Relaxed structures from a DFT study of an O vacancy holding one H in amorphous In-Ga-Zn oxide (In:Ga:Zn = 1:3:6)

They can include metastable forms and reference structures, such as a clean host or a free molecule. Learned potentials proposed many of the starting structures, and made any amorphous part.

A periodic cell (Ga21HIn7O83Zn42, charge +1), relaxed in r2SCAN:
154
Lattice="12.533 0 0 0 12.533 0 0 0 12.533" pbc="T T T"
Zn 12.175 8.66 0.072
Zn 10.759 2.58 0.164
Ga 12.373 5.52 0.219
Ga 5.671 9.848 0.151
Zn 8.148 0.63 0.373
O 1.646 5.149 0.405
Zn 9.787 10.344 0.378
Zn 2.668 11.112 0.527
In 8.253 4.47 0.555
O 6.205 4.983 0.824
O 3.776 7.534 0.917
O 8.191 9.443 0.94
O 11.667 10.432 0.888
O 11.449 4.186 1.08
O 8.403 2.492 1.226
O 12.001 7.067 1.249
O 11.26 1.047 1.259
Zn 4.777 0.871 1.493
Zn 2.654 6.161 1.622
O 1.871 9.677 1.581
O 6.709 0.295 1.722
O 3.092 12.498 1.829
O 5.15 10.084 1.885
Zn 5.236 4.134 2.161
O 8.816 5.599 2.254
Zn 10.388 6.637 2.268
Zn 0.248 10.36 2.46
Zn 7.258 1.914 2.709
O 5.073 2.381 2.73
Zn 8.072 8.809 2.714
In 3.466 8.983 2.677
Zn 12.109 4.042 2.912
Zn 6.1 11.428 2.903
Ga 11.445 0.818 3.034
O 4.118 5.371 3.078
Zn 0.296 7.354 3.092
O 9.892 8.307 3.161
O 0.316 12.169 3.224
O 2.112 6.959 3.34
Ga 2.146 12.378 3.384
O 9.785 0.282 3.668
O 11.635 5.862 3.667
O 1.345 3.996 3.788
O 11.418 2.469 3.92
Ga 8.054 5.752 3.937
O 7.186 7.453 3.865
O 7.533 10.415 3.863
Zn 5.343 6.597 3.976
O 0.007 9.125 3.95
H 6.728 4.869 4.055
Ga 2.537 5.291 4.187
O 5.105 0.113 4.317
Ga 4.25 1.803 4.307
O 4.529 8.37 4.306
O 2.619 10.796 4.304
O 2.473 1.362 4.368
O 7.684 2.286 4.5
Ga 9.002 11.415 4.471
Zn 9.582 2.167 4.623
Ga 10.804 8.854 4.607
Zn 0.991 2.559 5.048
In 6.433 8.969 5.317
Zn 1.286 9.781 5.345
O 9.271 5.428 5.378
Ga 11.133 5.85 5.423
O 10.114 10.313 5.46
O 4.649 3.058 5.587
Zn 3.839 11.435 5.649
Zn 6.422 12.419 5.689
Zn 6.549 2.908 5.904
O 3.142 5.527 5.877
O 11.187 7.621 5.925
Zn 3.628 7.459 6.016
O 8.29 12.098 6.033
O 5.612 7.104 6.169
O 5.527 10.685 6.2
O 0.008 1.266 6.302
O 11.859 4.632 6.512
O 2.23 8.568 6.519
O 9.512 2.672 6.63
O 1.91 3.243 6.926
Ga 3.649 3.931 6.93
O 7.119 4.465 6.931
O 7.791 9.303 6.913
O 0.244 10.489 6.933
O 3.459 0.232 7.004
Ga 8.963 4.44 6.979
Zn 11.446 2.729 7.086
O 6.417 1.235 7.196
Ga 9.237 10.659 7.26
Ga 12.185 12.223 7.289
Zn 1.925 1.344 7.4
Ga 6.094 5.915 7.43
Zn 11.682 8.764 7.351
In 8.53 0.922 7.631
O 10.411 12.167 7.789
Zn 0.757 4.597 7.885
Zn 6.44 10.521 7.935
Ga 4.758 0.97 8.058
O 4.567 5.161 8.146
Zn 1.678 9.249 8.152
O 10.054 9.285 8.299
Zn 8.369 8.257 8.438
O 4.164 2.636 8.46
O 7.977 11.511 8.628
O 0.73 0.446 8.701
O 9.415 5.101 8.675
O 7.031 6.753 8.844
O 11.991 3.386 8.855
O 0.015 8.348 9.036
O 5.167 9.598 8.962
O 1.593 5.802 9.153
O 9.264 1.678 9.351
Zn 3.445 6.051 9.503
O 2.348 10.345 9.487
O 4.794 12.395 9.601
Zn 5.097 3.732 9.699
Ga 7.979 5.439 9.809
Zn 0.263 2.024 9.929
O 7.013 3.878 9.947
Ga 4.067 10.641 9.927
Zn 10.36 0.191 10.019
Zn 10.783 4.352 10.007
Zn 5.946 8.243 10.042
Zn 11.037 9.457 9.991
Zn 1.001 11.541 9.995
Ga 0.49 6.927 10.123
O 7.866 9.031 10.153
O 11.653 11.236 10.422
Ga 8.208 2.569 10.508
Zn 8.027 10.984 10.531
O 4.18 7.431 10.558
O 1.821 2.568 10.866
O 11.851 5.728 10.975
O 4.172 4.774 11.058
Ga 5.682 0.31 11.189
O 11.46 1.419 11.18
O 7.166 1.33 11.298
O 9.476 3.602 11.427
Zn 2.425 4.163 11.527
O 8.219 6.033 11.534
O 1.099 7.925 11.553
Zn 2.608 1.15 11.734
O 10.396 8.732 11.668
O 6.404 11.2 11.654
Zn 2.911 8.402 11.811
O 3.932 10.159 11.786
O 9.276 11.917 11.831
In 8.405 8.048 11.921
O 1.489 12.131 11.86
O 6.229 8.153 12.121
O 4.423 1.153 12.166
In 5.1 6.348 12.245
In 11.954 12.265 12.362

A periodic cell (Ga21HIn7O83Zn42, charge +1), relaxed in HSE06:
154
Lattice="12.533 0 0 0 12.533 0 0 0 12.533" pbc="T T T"
Zn 12.154 8.641 0.07
Ga 5.643 9.845 0.13
Zn 10.75 2.577 0.179
Ga 12.377 5.513 0.221
Zn 9.799 10.34 0.345
Zn 8.125 0.63 0.362
O 1.646 5.154 0.402
In 8.236 4.476 0.548
Zn 2.674 11.112 0.542
O 6.194 4.986 0.799
O 3.778 7.524 0.905
O 8.231 9.407 0.937
O 11.676 10.429 0.881
O 11.467 4.177 1.082
O 8.384 2.506 1.207
O 11.223 1.018 1.259
O 12 7.053 1.252
Zn 4.78 0.89 1.492
Zn 2.655 6.159 1.624
O 1.9 9.68 1.609
O 6.705 0.294 1.725
O 3.099 12.508 1.832
O 5.146 10.082 1.868
Zn 5.232 4.149 2.154
O 8.807 5.583 2.252
Zn 10.394 6.607 2.281
Zn 0.259 10.359 2.459
Zn 7.26 1.918 2.703
O 5.081 2.395 2.728
Zn 8.095 8.806 2.719
In 3.493 8.956 2.656
Zn 12.118 4.029 2.921
Zn 6.107 11.418 2.894
Ga 11.442 0.808 3.03
O 4.116 5.375 3.073
Zn 0.292 7.349 3.103
O 9.894 8.266 3.186
O 0.328 12.18 3.192
O 2.105 6.944 3.338
Ga 2.153 12.385 3.384
O 9.799 0.266 3.689
O 11.641 5.848 3.681
O 1.357 3.991 3.789
O 11.423 2.452 3.913
Ga 8.063 5.763 3.938
O 7.194 7.456 3.876
O 12.532 9.125 3.949
O 7.54 10.412 3.86
Zn 5.354 6.577 4.012
H 6.715 4.89 4.059
Ga 2.542 5.287 4.182
O 5.12 0.122 4.314
Ga 4.264 1.805 4.302
O 4.532 8.361 4.292
O 2.607 10.826 4.327
O 2.49 1.368 4.358
O 7.696 2.307 4.488
Ga 9.002 11.406 4.481
Zn 9.589 2.15 4.635
Ga 10.805 8.843 4.612
Zn 1.012 2.554 5.051
In 6.434 8.962 5.311
Zn 1.282 9.791 5.346
O 9.272 5.426 5.381
Ga 11.131 5.846 5.431
O 10.102 10.294 5.459
O 4.659 3.052 5.587
Zn 3.847 11.452 5.65
Zn 6.425 12.416 5.695
Zn 6.56 2.908 5.902
O 3.157 5.524 5.863
O 11.198 7.614 5.926
Zn 3.613 7.464 6.003
O 8.293 12.097 6.034
O 5.609 7.109 6.168
O 5.534 10.676 6.179
O 0.016 1.268 6.316
O 11.853 4.634 6.523
O 2.234 8.586 6.522
O 9.508 2.669 6.643
O 1.923 3.247 6.934
Ga 3.659 3.928 6.925
O 7.122 4.477 6.921
O 7.787 9.297 6.902
O 0.232 10.496 6.937
O 3.471 0.246 7.011
Ga 8.962 4.437 6.979
Zn 11.446 2.733 7.098
O 6.43 1.23 7.2
Ga 9.235 10.657 7.26
Ga 12.179 12.229 7.3
Zn 1.925 1.342 7.408
Ga 6.094 5.918 7.424
Zn 11.672 8.764 7.354
In 8.537 0.906 7.638
O 10.405 12.164 7.777
Zn 0.759 4.592 7.891
Zn 6.439 10.507 7.915
Ga 4.769 0.982 8.057
O 4.569 5.166 8.135
Zn 1.661 9.268 8.15
O 10.047 9.287 8.296
Zn 8.365 8.26 8.432
O 4.183 2.644 8.456
O 7.974 11.501 8.617
O 0.722 0.452 8.707
O 9.407 5.103 8.672
O 7.031 6.747 8.838
O 11.993 3.389 8.868
O 0.014 8.347 9.033
O 5.171 9.616 8.972
O 1.59 5.816 9.154
O 9.245 1.662 9.358
Zn 3.446 6.049 9.495
O 2.351 10.377 9.467
O 4.795 12.407 9.6
Zn 5.101 3.746 9.699
Ga 7.978 5.44 9.807
Zn 0.257 2.027 9.947
O 7.018 3.882 9.943
Ga 4.063 10.657 9.918
Zn 10.779 4.369 10.006
Zn 5.941 8.246 10.034
Zn 11.044 9.466 9.983
Zn 0.998 11.555 10.009
Zn 10.338 0.191 10.07
Ga 0.488 6.932 10.124
O 7.86 9.021 10.151
O 11.652 11.241 10.442
Ga 8.204 2.572 10.508
Zn 7.992 10.974 10.521
O 4.184 7.426 10.554
O 1.807 2.568 10.9
O 11.858 5.733 10.98
O 4.17 4.786 11.055
Ga 5.672 0.318 11.187
O 11.46 1.414 11.202
O 7.152 1.338 11.289
O 9.464 3.608 11.426
Zn 2.431 4.165 11.532
O 8.22 6.04 11.529
O 1.093 7.936 11.545
O 10.391 8.724 11.648
O 6.38 11.205 11.654
Zn 2.598 1.157 11.772
Zn 2.911 8.393 11.799
O 3.917 10.161 11.773
O 9.248 11.907 11.812
In 8.401 8.049 11.91
O 1.487 12.133 11.879
O 6.224 8.159 12.116
O 4.42 1.159 12.166
In 5.101 6.357 12.234
In 11.97 12.266 12.376

A periodic cell (Ga21HIn7O83Zn42, net moment 1 μB), relaxed in r2SCAN:
154
Lattice="12.533 0 0 0 12.533 0 0 0 12.533" pbc="T T T"
Zn 12.117 8.659 0.041
Zn 10.719 2.579 0.134
Ga 5.665 9.894 0.127
Ga 12.381 5.474 0.209
O 1.639 5.081 0.313
Zn 8.131 0.715 0.443
Zn 2.586 11.132 0.472
In 8.239 4.527 0.61
O 6.185 4.993 0.902
O 11.595 10.379 0.895
O 3.755 7.477 0.993
O 11.408 4.18 1.083
O 8.288 9.392 1.099
O 11.375 1.085 1.18
O 12.116 7.051 1.236
Zn 9.642 10.731 1.232
O 8.401 2.543 1.274
Zn 4.698 0.96 1.478
Zn 2.798 5.874 1.59
O 1.901 9.679 1.579
O 6.611 0.382 1.698
O 3.008 0.018 1.761
O 5.174 10.143 1.862
O 8.862 5.84 2.142
Zn 4.945 4.377 2.206
Zn 10.517 6.698 2.251
Zn 0.252 10.404 2.407
In 3.55 9.037 2.623
Zn 7.114 2.092 2.697
O 5.011 2.521 2.707
Zn 8.062 8.632 2.81
Ga 11.244 0.681 2.934
Zn 6.143 11.477 2.889
O 9.832 11.927 2.945
Zn 11.895 3.875 2.957
Zn 0.445 7.346 3.001
O 9.94 8.277 3.247
O 2.166 6.584 3.322
O 0.26 12.186 3.263
Ga 2.109 12.386 3.345
O 10.894 2.325 3.728
O 11.727 5.82 3.674
H 4.966 5.17 3.76
O 1.11 3.722 3.899
Ga 8.304 5.742 3.932
O 0.132 9.09 3.867
O 7.46 10.3 3.888
O 7.696 4.04 3.984
O 7.26 7.309 4.032
Zn 5.437 6.605 4.149
O 5.05 0.089 4.246
Ga 4.287 1.8 4.28
O 4.548 8.337 4.264
O 2.667 10.824 4.273
O 2.529 1.312 4.377
Ga 9.013 11.236 4.415
Zn 9.163 2.626 4.457
Ga 1.977 5.16 4.455
O 7.478 1.605 4.566
Ga 10.953 8.85 4.606
Zn 1.139 2.346 5.269
Zn 1.347 9.825 5.314
In 6.396 9.044 5.41
Zn 6.555 0.061 5.527
Zn 6.626 3.221 5.472
O 9.416 5.635 5.517
Ga 11.266 5.909 5.46
O 10.189 10.259 5.469
O 4.696 3.042 5.583
Zn 3.895 11.536 5.619
O 3.033 5.449 5.869
O 11.468 7.665 5.918
Zn 3.565 7.4 5.962
O 8.439 12.027 5.985
O 12.34 1.317 6.181
O 5.603 10.828 6.222
O 5.522 7.195 6.263
O 12.106 4.653 6.423
O 9.437 2.846 6.527
O 2.21 8.541 6.482
O 7.084 4.599 6.846
Ga 3.711 3.882 6.939
O 0.315 10.563 6.876
Zn 11.388 2.833 6.974
O 1.976 3.18 7.022
Ga 8.912 4.582 7.009
O 7.796 9.336 6.961
O 3.513 0.236 7.065
O 6.497 1.18 7.207
Ga 12.275 12.307 7.19
Ga 9.283 10.7 7.257
Zn 11.75 8.865 7.352
In 8.57 0.998 7.489
Ga 6.071 5.986 7.488
O 10.495 12.24 7.734
Zn 2.228 1.446 7.881
Zn 0.813 4.588 7.945
Ga 4.908 0.908 8.041
Zn 6.506 10.649 7.977
O 4.555 5.141 8.136
Zn 1.736 9.235 8.139
O 10.095 9.308 8.261
O 4.174 2.549 8.478
Zn 8.385 8.331 8.499
O 0.742 0.494 8.68
O 9.389 5.184 8.711
O 8.104 11.559 8.679
O 11.943 3.417 8.796
O 7.016 6.808 8.895
O 0.087 8.364 9.014
O 5.244 9.632 8.979
O 9.261 1.773 9.229
O 1.631 5.815 9.186
O 2.374 10.423 9.412
Zn 3.482 6.058 9.555
O 4.849 12.387 9.622
Zn 10.494 0.294 9.685
Zn 5.104 3.698 9.699
Zn 0.213 2.092 9.929
O 7.018 3.901 9.908
Ga 7.961 5.492 9.876
Ga 4.088 10.648 9.912
Zn 10.758 4.381 9.994
Zn 11.013 9.412 9.992
Zn 0.958 11.529 9.968
Ga 0.498 6.947 10.14
Zn 6.014 8.31 10.111
O 7.951 9.111 10.225
O 11.58 11.231 10.308
Ga 8.22 2.585 10.458
O 4.231 7.443 10.609
Zn 8.181 11.07 10.649
O 1.895 2.513 10.703
O 4.204 4.77 11.035
O 11.901 5.676 10.956
O 11.375 1.417 11.079
Ga 5.703 0.329 11.219
O 7.213 1.33 11.281
O 9.448 3.632 11.419
Zn 2.462 4.099 11.469
O 1.113 7.966 11.548
O 10.53 8.373 11.493
O 8.133 6.099 11.591
Zn 2.537 1.083 11.719
O 6.456 11.232 11.677
O 3.92 10.175 11.776
O 1.35 12.116 11.836
Zn 2.924 8.366 11.877
In 8.531 8.139 11.995
O 4.377 1.166 12.123
O 9.315 11.9 12.145
O 6.277 8.209 12.167
In 5.16 6.361 12.277
In 11.689 12.181 12.251

A periodic cell (Ga21HIn7O83Zn42, net moment 1 μB), relaxed in HSE06:
154
Lattice="12.533 0 0 0 12.533 0 0 0 12.533" pbc="T T T"
Zn 12.096 8.648 0.04
Zn 10.737 2.581 0.124
Ga 5.643 9.893 0.108
Ga 12.383 5.478 0.206
O 1.635 5.096 0.313
Zn 8.112 0.721 0.433
Zn 2.579 11.126 0.487
In 8.226 4.529 0.605
O 6.184 5.011 0.879
O 11.603 10.383 0.891
O 3.757 7.481 0.982
O 11.432 4.172 1.077
O 8.329 9.352 1.098
O 11.345 1.066 1.17
O 12.109 7.044 1.239
Zn 9.646 10.729 1.216
O 8.366 2.556 1.262
Zn 4.699 0.959 1.482
Zn 2.786 5.888 1.59
O 1.918 9.681 1.61
O 6.608 0.368 1.701
O 2.999 0.028 1.762
O 5.172 10.136 1.845
O 8.865 5.816 2.141
Zn 4.958 4.366 2.185
Zn 10.52 6.674 2.261
Zn 0.253 10.405 2.413
In 3.572 9.016 2.601
Zn 7.111 2.072 2.698
O 5.015 2.517 2.71
Zn 8.079 8.625 2.817
Ga 11.236 0.67 2.923
Zn 6.141 11.461 2.886
Zn 11.904 3.863 2.955
Zn 0.434 7.342 3.012
O 9.836 11.91 2.955
O 0.263 12.198 3.244
O 2.158 6.585 3.324
O 9.935 8.229 3.282
Ga 2.108 12.395 3.348
O 10.894 2.31 3.721
O 11.73 5.809 3.684
H 4.971 5.16 3.755
O 1.122 3.728 3.895
Ga 8.317 5.745 3.933
O 0.116 9.09 3.87
O 7.463 10.29 3.89
O 7.716 4.048 3.995
O 7.264 7.298 4.034
Zn 5.444 6.605 4.149
O 5.059 0.093 4.245
O 4.55 8.335 4.248
Ga 4.294 1.799 4.281
O 2.649 10.853 4.294
O 2.538 1.322 4.369
Ga 2.002 5.155 4.442
Ga 9.012 11.226 4.42
Zn 9.17 2.627 4.474
O 7.48 1.614 4.569
Ga 10.948 8.838 4.617
Zn 1.145 2.353 5.261
Zn 1.341 9.828 5.314
In 6.399 9.039 5.407
Zn 6.557 0.069 5.533
Zn 6.627 3.243 5.455
O 9.422 5.631 5.522
Ga 11.268 5.903 5.465
O 10.178 10.244 5.471
O 4.703 3.038 5.583
Zn 3.905 11.54 5.616
O 3.05 5.446 5.854
O 11.476 7.655 5.921
Zn 3.56 7.404 5.956
O 8.447 12.03 5.984
O 12.366 1.322 6.204
O 5.607 10.813 6.205
O 5.524 7.206 6.259
O 12.1 4.651 6.431
O 9.435 2.843 6.544
O 2.225 8.562 6.484
O 7.087 4.613 6.844
Ga 3.725 3.877 6.942
O 0.302 10.565 6.877
Zn 11.389 2.832 6.991
O 1.99 3.186 7.022
Ga 8.91 4.58 7.009
O 7.793 9.334 6.953
O 3.523 0.243 7.065
O 6.499 1.145 7.229
Ga 12.266 12.305 7.197
Ga 9.277 10.7 7.257
Zn 11.739 8.86 7.354
In 8.563 0.986 7.498
Ga 6.073 5.997 7.482
O 10.49 12.245 7.731
Zn 2.202 1.424 7.825
Zn 0.815 4.587 7.947
Zn 6.504 10.646 7.96
Ga 4.902 0.923 8.05
O 4.559 5.154 8.125
Zn 1.723 9.25 8.137
O 10.089 9.312 8.258
O 4.197 2.57 8.472
Zn 8.381 8.34 8.496
O 0.736 0.496 8.681
O 9.384 5.185 8.708
O 8.108 11.549 8.673
O 11.953 3.42 8.811
O 7.018 6.804 8.891
O 0.086 8.366 9.01
O 5.248 9.652 8.991
O 9.243 1.759 9.232
O 1.628 5.835 9.177
O 2.376 10.442 9.402
Zn 3.481 6.053 9.551
O 4.838 12.4 9.626
Zn 10.498 0.298 9.686
Zn 5.116 3.718 9.698
Zn 0.229 2.096 9.943
O 7.028 3.906 9.909
Ga 7.963 5.494 9.874
Ga 4.083 10.664 9.907
Zn 10.758 4.397 9.992
Zn 11.018 9.416 9.985
Zn 0.961 11.542 9.981
Ga 0.497 6.954 10.139
Zn 6.01 8.312 10.104
O 7.948 9.104 10.227
O 11.58 11.234 10.315
Ga 8.219 2.585 10.46
O 4.232 7.44 10.606
Zn 8.158 11.063 10.649
O 1.88 2.516 10.77
O 4.209 4.782 11.034
O 11.904 5.687 10.956
O 11.382 1.41 11.079
Ga 5.691 0.335 11.219
O 7.198 1.337 11.27
O 9.443 3.63 11.419
Zn 2.486 4.098 11.502
O 1.107 7.976 11.54
O 10.521 8.377 11.48
O 8.15 6.101 11.585
O 6.435 11.236 11.673
Zn 2.52 1.086 11.779
O 3.908 10.178 11.768
Zn 2.922 8.362 11.859
O 1.34 12.11 11.854
In 8.532 8.133 11.981
O 4.373 1.161 12.131
O 9.3 11.898 12.14
O 6.271 8.214 12.161
In 11.686 12.178 12.248
In 5.154 6.375 12.274

A periodic cell (Ga21HIn7O83Zn42, charge -1), relaxed in r2SCAN:
154
Lattice="12.533 0 0 0 12.533 0 0 0 12.533" pbc="T T T"
Zn 10.827 2.63 0.119
Ga 12.341 5.572 0.122
Zn 12.135 8.701 0.067
Ga 5.637 9.817 0.123
Zn 8.168 0.645 0.474
Zn 2.599 11.012 0.491
In 8.152 4.461 0.6
Zn 9.708 10.253 0.552
O 6.146 4.943 0.893
O 3.766 7.506 0.899
O 11.539 4.205 1.048
O 8.109 9.33 0.99
O 11.6 10.42 0.952
O 11.223 1.085 1.223
O 11.965 7.098 1.217
O 8.344 2.504 1.296
Zn 4.78 0.896 1.451
Zn 2.714 5.945 1.48
O 1.86 9.654 1.64
O 2.962 0.071 1.687
O 6.675 0.295 1.75
Zn 4.527 4.106 1.746
O 5.091 10.08 1.853
O 8.83 5.621 2.258
Zn 10.386 6.675 2.26
Zn 0.246 10.392 2.472
In 3.481 8.824 2.613
Zn 7.086 2.037 2.705
O 5.047 2.439 2.658
Zn 8.021 8.737 2.774
Zn 12.1 4.06 2.917
Zn 6.067 11.406 2.879
Ga 11.397 0.848 2.997
Zn 0.356 7.35 3.011
O 9.894 8.36 3.14
O 2.162 6.854 3.179
O 0.28 12.211 3.218
Ga 2.117 12.436 3.324
O 4.275 5.207 3.394
O 9.763 0.24 3.64
O 11.649 5.899 3.659
O 1.305 4.017 3.849
O 11.299 2.499 3.863
Ga 8.069 5.706 3.946
O 0.039 9.104 3.938
O 7.49 10.396 3.872
O 7.194 7.412 3.962
H 6.87 4.721 4.133
Zn 5.382 6.549 4.072
Ga 4.25 1.876 4.241
Ga 2.585 5.272 4.183
O 5.069 0.153 4.282
O 2.475 1.419 4.294
O 4.52 8.36 4.318
O 2.597 10.9 4.289
Ga 8.976 11.388 4.462
O 7.586 2.107 4.555
Zn 9.501 2.134 4.589
Ga 10.831 8.858 4.585
Zn 1.041 2.572 5.099
Zn 1.314 9.838 5.317
O 9.303 5.439 5.388
Ga 11.153 5.864 5.417
In 6.366 9.001 5.365
O 10.098 10.297 5.452
O 4.611 3.044 5.622
Zn 3.838 11.508 5.62
Zn 6.44 12.512 5.611
Zn 6.518 2.962 5.898
O 2.996 5.557 5.946
O 11.194 7.636 5.919
O 8.288 12.086 6.038
Zn 3.583 7.446 6.056
O 5.564 7.127 6.238
O 5.531 10.776 6.215
O 0 1.319 6.28
O 2.244 8.646 6.512
O 9.512 2.679 6.608
O 11.806 4.652 6.563
Ga 3.613 3.961 6.931
O 7.122 4.494 6.929
O 7.75 9.333 6.931
O 0.236 10.538 6.885
O 3.419 0.246 7.016
O 1.884 3.26 6.962
Ga 8.974 4.449 6.971
Zn 11.448 2.742 7.141
O 6.403 1.26 7.191
Ga 12.232 12.274 7.247
Zn 11.655 8.824 7.321
Ga 9.211 10.688 7.258
Zn 1.956 1.401 7.535
Ga 6.059 5.911 7.471
In 8.494 0.953 7.616
O 10.439 12.23 7.728
Zn 0.742 4.668 7.871
Ga 4.755 0.948 8.047
Zn 6.423 10.588 7.978
O 4.548 5.113 8.157
Zn 1.64 9.289 8.154
O 10.025 9.316 8.28
O 4.086 2.576 8.489
Zn 8.327 8.291 8.454
O 0.678 0.528 8.741
O 9.399 5.087 8.678
O 8.007 11.544 8.657
O 12.063 3.388 8.918
O 7.019 6.742 8.87
O 5.148 9.569 8.935
O 1.542 5.947 9.046
O 12.511 8.414 8.996
O 9.283 1.736 9.302
O 2.342 10.492 9.387
O 4.912 12.33 9.541
Zn 3.338 5.87 9.641
Zn 10.614 0.358 9.719
Zn 5.09 3.654 9.691
Ga 7.955 5.398 9.816
O 7.022 3.812 9.924
Ga 4.055 10.632 9.899
Zn 10.779 4.379 9.989
Zn 5.883 8.208 10.034
Zn 10.998 9.472 9.989
Zn 0.992 11.618 10.048
Ga 0.463 6.994 10.111
Zn 0.455 2.225 10.155
O 7.85 9.074 10.155
O 11.597 11.269 10.34
Ga 8.234 2.535 10.539
O 4.135 7.358 10.552
Zn 8.12 11.034 10.595
O 11.716 5.861 10.907
O 4.203 4.702 11.017
O 11.48 1.452 11.126
Ga 5.701 0.263 11.184
O 7.221 1.254 11.308
O 1.807 2.602 11.403
O 1.035 8.147 11.444
O 9.467 3.6 11.46
O 8.172 6.009 11.534
O 10.342 8.768 11.672
O 3.901 10.133 11.748
O 6.427 11.157 11.658
Zn 2.887 8.3 11.799
In 8.364 8.031 11.89
O 1.321 12.048 11.944
O 9.306 11.872 12.04
O 4.387 1.038 12.12
O 6.189 8.126 12.076
Zn 2.455 1.075 12.25
In 5.099 6.273 12.241
Zn 2.83 3.955 12.275
In 11.71 12.218 12.309
O 1.604 5.504 12.515

A periodic cell (Ga21HIn7O83Zn42, charge -1), relaxed in HSE06:
154
Lattice="12.533 0 0 0 12.533 0 0 0 12.533" pbc="T T T"
Zn 10.822 2.625 0.127
Ga 12.332 5.572 0.111
Zn 12.11 8.685 0.067
Ga 5.607 9.81 0.104
Zn 8.15 0.648 0.464
Zn 9.712 10.254 0.514
Zn 2.603 11.018 0.512
In 8.143 4.472 0.598
O 6.153 4.968 0.866
O 3.751 7.502 0.876
O 11.604 10.418 0.946
O 11.571 4.193 1.042
O 8.144 9.292 0.99
O 11.181 1.058 1.219
O 11.966 7.087 1.221
O 8.321 2.52 1.28
Zn 2.691 5.92 1.435
Zn 4.776 0.905 1.458
O 2.963 0.076 1.702
O 1.89 9.661 1.675
O 6.668 0.293 1.75
Zn 4.542 4.137 1.767
O 5.093 10.064 1.84
O 8.836 5.611 2.257
Zn 10.398 6.661 2.278
Zn 0.254 10.388 2.471
In 3.506 8.781 2.587
Zn 7.081 2.039 2.701
O 5.045 2.446 2.658
Zn 8.042 8.736 2.783
Zn 12.113 4.049 2.923
Zn 6.075 11.39 2.866
Ga 11.388 0.839 2.989
Zn 0.369 7.34 3.021
O 2.174 6.824 3.148
O 9.899 8.332 3.167
O 0.283 12.222 3.187
Ga 2.114 12.447 3.333
O 4.317 5.188 3.447
O 9.774 0.222 3.659
O 11.662 5.89 3.672
O 11.296 2.486 3.848
O 1.321 4.015 3.848
Ga 8.087 5.714 3.948
O 0.038 9.099 3.938
O 7.497 10.395 3.873
O 7.207 7.413 3.978
H 6.888 4.724 4.134
Zn 5.4 6.546 4.108
Ga 4.261 1.878 4.239
Ga 2.61 5.262 4.167
O 5.08 0.16 4.281
O 2.489 1.427 4.293
O 4.524 8.359 4.305
O 2.57 10.942 4.33
O 7.592 2.115 4.549
Ga 8.979 11.378 4.475
Zn 9.507 2.119 4.598
Ga 10.839 8.85 4.595
Zn 1.071 2.58 5.112
Zn 1.309 9.845 5.326
O 9.315 5.436 5.393
Ga 11.16 5.862 5.425
In 6.366 8.997 5.361
O 10.093 10.282 5.457
O 4.616 3.031 5.63
Zn 3.847 11.527 5.623
Zn 6.445 12.511 5.616
Zn 6.524 2.964 5.895
O 2.992 5.553 5.937
O 11.207 7.63 5.922
O 8.297 12.085 6.044
Zn 3.567 7.443 6.051
O 5.56 7.141 6.244
O 5.539 10.768 6.197
O 0.011 1.318 6.296
O 2.245 8.655 6.518
O 9.507 2.677 6.621
O 11.815 4.651 6.564
Ga 3.62 3.963 6.925
O 7.123 4.508 6.917
O 7.746 9.329 6.923
O 0.221 10.543 6.894
O 3.436 0.256 7.03
O 1.898 3.258 6.974
Ga 8.97 4.446 6.968
Zn 11.45 2.746 7.147
O 6.416 1.253 7.196
Zn 11.643 8.824 7.327
Ga 9.208 10.687 7.263
Ga 12.226 12.277 7.262
Zn 1.956 1.391 7.531
Ga 6.061 5.918 7.465
In 8.496 0.941 7.623
O 10.435 12.229 7.738
Zn 0.745 4.663 7.879
Zn 6.422 10.578 7.959
Ga 4.766 0.963 8.052
O 4.549 5.125 8.141
Zn 1.628 9.294 8.157
O 10.016 9.319 8.282
O 4.111 2.59 8.485
Zn 8.319 8.296 8.452
O 8.004 11.536 8.65
O 0.679 0.526 8.747
O 9.391 5.088 8.672
O 12.06 3.392 8.927
O 7.021 6.736 8.866
O 5.152 9.59 8.949
O 12.508 8.405 8.991
O 1.536 5.953 9.053
O 9.259 1.716 9.312
O 2.344 10.506 9.377
O 4.901 12.348 9.55
Zn 3.341 5.879 9.626
Zn 10.595 0.345 9.744
Zn 5.1 3.673 9.689
Ga 7.958 5.402 9.816
O 7.031 3.819 9.922
Ga 4.05 10.65 9.895
Zn 10.772 4.394 9.984
Zn 5.875 8.213 10.032
Zn 11.009 9.469 9.986
Ga 0.46 6.994 10.119
Zn 0.991 11.618 10.059
Zn 0.442 2.214 10.16
O 7.84 9.064 10.158
O 11.599 11.266 10.359
Ga 8.228 2.537 10.543
O 4.131 7.364 10.545
Zn 8.089 11.026 10.592
O 11.7 5.876 10.904
O 4.203 4.717 11.003
O 11.477 1.44 11.139
Ga 5.689 0.27 11.19
O 7.201 1.266 11.304
O 1.795 2.596 11.41
O 1.018 8.177 11.428
O 9.459 3.599 11.46
O 8.199 6.015 11.526
O 10.33 8.761 11.659
O 3.885 10.139 11.739
O 6.402 11.159 11.659
Zn 2.872 8.3 11.781
In 8.354 8.029 11.885
O 9.284 11.868 12.021
O 1.322 12.05 11.956
O 4.381 1.039 12.128
O 6.179 8.125 12.074
Zn 2.803 3.981 12.24
In 5.077 6.276 12.235
Zn 2.453 1.078 12.257
In 11.724 12.214 12.317
O 1.582 5.545 12.44
